Relaxed structures: P4mm BaTiO3(110) on Fd-3m Ge(110)

1 cell of BaTiO3(110) on 1 of Ge(110), with [001] along [1-10]; the film is strained by +0.6% and −0.9% in the plane and +0.2% along its normal. The learned potential PET-MAD placed the film on the substrate, for up to three pairs of terminations. DFT then relaxed up to 6 Å on each side of the interface, with the rest of the substrate held and the rest of the film rigid, and the same atoms of each slab alone.

The interface (7 Ba, 22 Ge, 2 H, 21 O and 7 Ti atoms), relaxed in r2SCAN+rVV10:
59
Lattice="4.0008 0 0 0 5.658 0 0 0 56" pbc="T T F"
H 2.002 5.136 6.85
H 0.011 1.942 6.854
Ge 0.004 2.852 8.096
Ge 2.004 4.229 8.095
Ge 2.004 0.001 10.067
Ge 0.004 1.418 10.067
Ge 0.002 2.829 12.069
Ge 2.003 4.246 12.069
Ge 2 0 14.07
Ge 0 1.415 14.07
Ge 0 2.829 16.07
Ge 2 4.244 16.07
Ge 2 0 18.071
Ge 0 1.415 18.071
Ge 0 2.829 20.071
Ge 2 4.244 20.071
Ge 2 0 22.072
Ge 0 1.415 22.072
Ge 3.996 2.83 24.056
Ge 1.996 4.248 24.1
Ge 1.992 0.029 26.089
Ge 3.992 1.445 26.079
Ge 1.988 4.081 27.994
Ge 3.986 2.655 28.175
O 2.014 4.905 29.694
Ba 0.081 0.769 30.892
O 0 3.617 31.179
Ti 2.155 3.762 31.209
O 2.021 2.144 32.324
O 2.046 5.055 32.465
O 0.009 0.854 33.836
Ti 2.153 0.899 33.888
Ba 0.099 3.691 33.907
O 2.058 2.285 35.222
O 2.048 5.115 35.257
Ba 0.099 0.883 36.693
O 0.024 3.713 36.693
Ti 2.145 3.711 36.693
O 2.054 2.297 38.1
O 2.055 5.125 38.104
O 0.024 0.884 39.511
Ti 2.145 0.882 39.511
Ba 0.099 3.712 39.511
O 2.055 2.296 40.922
O 2.054 5.126 40.918
Ba 0.099 0.883 42.329
O 0.024 3.713 42.329
Ti 2.145 3.711 42.329
O 2.054 2.297 43.736
O 2.055 5.125 43.74
Ba 0.098 3.746 45.122
O 0.018 0.892 45.169
Ti 2.162 0.976 45.166
O 2.057 5.088 46.487
O 2.047 2.168 46.627
Ti 2.098 3.951 47.894
O 0.045 3.594 47.972
Ba 0.081 0.906 48.109
O 2.061 5.149 49.15

The strained slab of P4mm BaTiO3(110) alone (7 Ba, 21 O and 7 Ti atoms), relaxed in r2SCAN+rVV10:
35
Lattice="4.0008 0 0 0 5.658 0 0 0 33.6" pbc="T T F"
O 2.055 5.11 7.174
Ba 0.066 0.847 8.22
O 0.049 3.544 8.345
Ti 2.066 3.898 8.415
O 2.044 2.107 9.678
O 2.047 5.023 9.834
O 0.011 0.83 11.145
Ti 2.145 0.929 11.149
Ba 0.081 3.689 11.183
O 2.047 2.253 12.54
O 2.041 5.06 12.599
Ba 0.09 0.872 13.982
O 0.015 3.702 13.982
Ti 2.136 3.7 13.982
O 2.044 2.286 15.389
O 2.046 5.114 15.393
O 0.015 0.873 16.799
Ti 2.136 0.871 16.8
Ba 0.09 3.701 16.8
O 2.046 2.285 18.211
O 2.044 5.115 18.207
Ba 0.09 0.872 19.618
O 0.015 3.702 19.617
Ti 2.136 3.7 19.618
O 2.044 2.286 21.025
O 2.046 5.114 21.029
Ba 0.089 3.735 22.411
O 0.009 0.881 22.457
Ti 2.152 0.965 22.455
O 2.048 5.077 23.776
O 2.038 2.158 23.915
Ti 2.088 3.94 25.182
O 0.036 3.583 25.26
Ba 0.072 0.895 25.398
O 2.051 5.138 26.439
